Relaxed crystal structures

TiMnSi4 (F222), relaxed in r2SCAN:
{"group": "F222", "cell": {"a": 8.071, "b": 4.532, "c": 8.419}, "sites": [["Ti", "4a", 0, 0, 0], ["Mn", "4c", 0.25, 0.25, 0.25], ["Si", "8e", 0.3378, 0, 0], ["Si", "8j", 0.5902, 0.25, 0.25]]}

Ti2MnAl (Fm-3m), relaxed in r2SCAN:
{"group": "Fm-3m", "cell": {"a": 6.152}, "sites": [["Ti", "8c", 0.25, 0.25, 0.25], ["Mn", "4a", 0, 0, 0], ["Al", "4b", 0.5, 0.5, 0.5]]}

Ti2MnGa (F-43m), relaxed in r2SCAN:
{"group": "F-43m", "cell": {"a": 6.267}, "sites": [["Ti", "4a", 0, 0, 0], ["Ti", "4c", 0.25, 0.25, 0.25], ["Mn", "4b", 0.5, 0.5, 0.5], ["Ga", "4d", 0.75, 0.75, 0.75]]}

Ti6MnSb (Pm-3), relaxed in r2SCAN:
{"group": "Pm-3", "cell": {"a": 5.177}, "sites": [["Mn", "1a", 0, 0, 0], ["Sb", "1b", 0.5, 0.5, 0.5], ["Ti", "6f", 0.2411, 0, 0.5]]}

Ti6MnSb (Pm-3), relaxed in PBEsol:
{"group": "Pm-3", "cell": {"a": 5.052}, "sites": [["Mn", "1a", 0, 0, 0], ["Sb", "1b", 0.5, 0.5, 0.5], ["Ti", "6f", 0.2365, 0, 0.5]]}

Ti6MnAs (Pm-3), relaxed in r2SCAN:
{"group": "Pm-3", "cell": {"a": 5.042}, "sites": [["Mn", "1a", 0, 0, 0], ["As", "1b", 0.5, 0.5, 0.5], ["Ti", "6f", 0.2425, 0, 0.5]]}

Ti6CrTe (Pm-3), relaxed in r2SCAN:
{"group": "Pm-3", "cell": {"a": 5.165}, "sites": [["Cr", "1a", 0, 0, 0], ["Te", "1b", 0.5, 0.5, 0.5], ["Ti", "6f", 0.2373, 0, 0.5]]}

Ti5VCrSb (Pmm2), relaxed in r2SCAN:
{"group": "Pmm2", "cell": {"a": 5.092, "b": 5.181, "c": 5.104}, "sites": [["Cr", "1a", 0, 0, 0], ["Sb", "1d", 0.5, 0.5, 0.4976], ["Ti", "2e", 0.2403, 0, 0.4978], ["Ti", "2h", 0.5, 0.2417, 0.0008], ["V", "1b", 0, 0.5, 0.2307], ["Ti", "1b", 0, 0.5, 0.7662]]}

Ti5VCrBi (Pmm2), relaxed in r2SCAN:
{"group": "Pmm2", "cell": {"a": 5.146, "b": 5.216, "c": 5.158}, "sites": [["Cr", "1a", 0, 0, 0], ["Bi", "1d", 0.5, 0.5, 0.4982], ["Ti", "2e", 0.2378, 0, 0.4988], ["Ti", "2h", 0.5, 0.239, 0.0006], ["V", "1b", 0, 0.5, 0.2285], ["Ti", "1b", 0, 0.5, 0.7695]]}

Ti5VCrBi (P4/mmm), relaxed in r2SCAN:
{"group": "P4/mmm", "cell": {"a": 4.651, "c": 6.587}, "sites": [["Bi", "1a", 0, 0, 0], ["Cr", "1c", 0.5, 0.5, 0], ["V", "1b", 0, 0, 0.5], ["Ti", "1d", 0.5, 0.5, 0.5], ["Ti", "4i", 0, 0.5, 0.2678]]}

Ti5VCrBi (R3m), relaxed in r2SCAN:
{"group": "R3m", "cell": {"a": 4.605, "c": 22.3}, "sites": [["Bi", "3a", 0, 0, 0], ["Ti", "3a", 0, 0, 0.1378], ["V", "3a", 0, 0, 0.2513], ["Ti", "3a", 0, 0, 0.3805], ["Cr", "3a", 0, 0, 0.4967], ["Ti", "3a", 0, 0, 0.6102], ["Ti", "3a", 0, 0, 0.7505], ["Ti", "3a", 0, 0, 0.8701]]}

Ti5VCrBi (Pmm2), relaxed in PBEsol:
{"group": "Pmm2", "cell": {"a": 5.008, "b": 5.11, "c": 5.045}, "sites": [["Cr", "1a", 0, 0, 0], ["Bi", "1d", 0.5, 0.5, 0.4951], ["Ti", "2e", 0.2334, 0, 0.4934], ["Ti", "2h", 0.5, 0.2363, 0.0002], ["V", "1b", 0, 0.5, 0.2247], ["Ti", "1b", 0, 0.5, 0.77]]}

Ti5VCrBi (R3m), relaxed in PBEsol:
{"group": "R3m", "cell": {"a": 4.533, "c": 21.678}, "sites": [["Bi", "3a", 0, 0, 0], ["Ti", "3a", 0, 0, 0.1363], ["V", "3a", 0, 0, 0.2517], ["Ti", "3a", 0, 0, 0.3841], ["Cr", "3a", 0, 0, 0.4959], ["Ti", "3a", 0, 0, 0.6077], ["Ti", "3a", 0, 0, 0.7503], ["Ti", "3a", 0, 0, 0.8693]]}

Ti5VCrBi (Amm2), relaxed in r2SCAN:
{"group": "Amm2", "cell": {"a": 3.651, "b": 6.234, "c": 12.307}, "sites": [["Ti", "2a", 0, 0, 0], ["Ti", "4e", 0.5, 0.2372, 0.1356], ["Ti", "4e", 0.5, 0.2382, 0.8631], ["V", "2a", 0, 0, 0.2467], ["Cr", "2a", 0, 0, 0.7564], ["Bi", "2a", 0, 0, 0.4996]]}
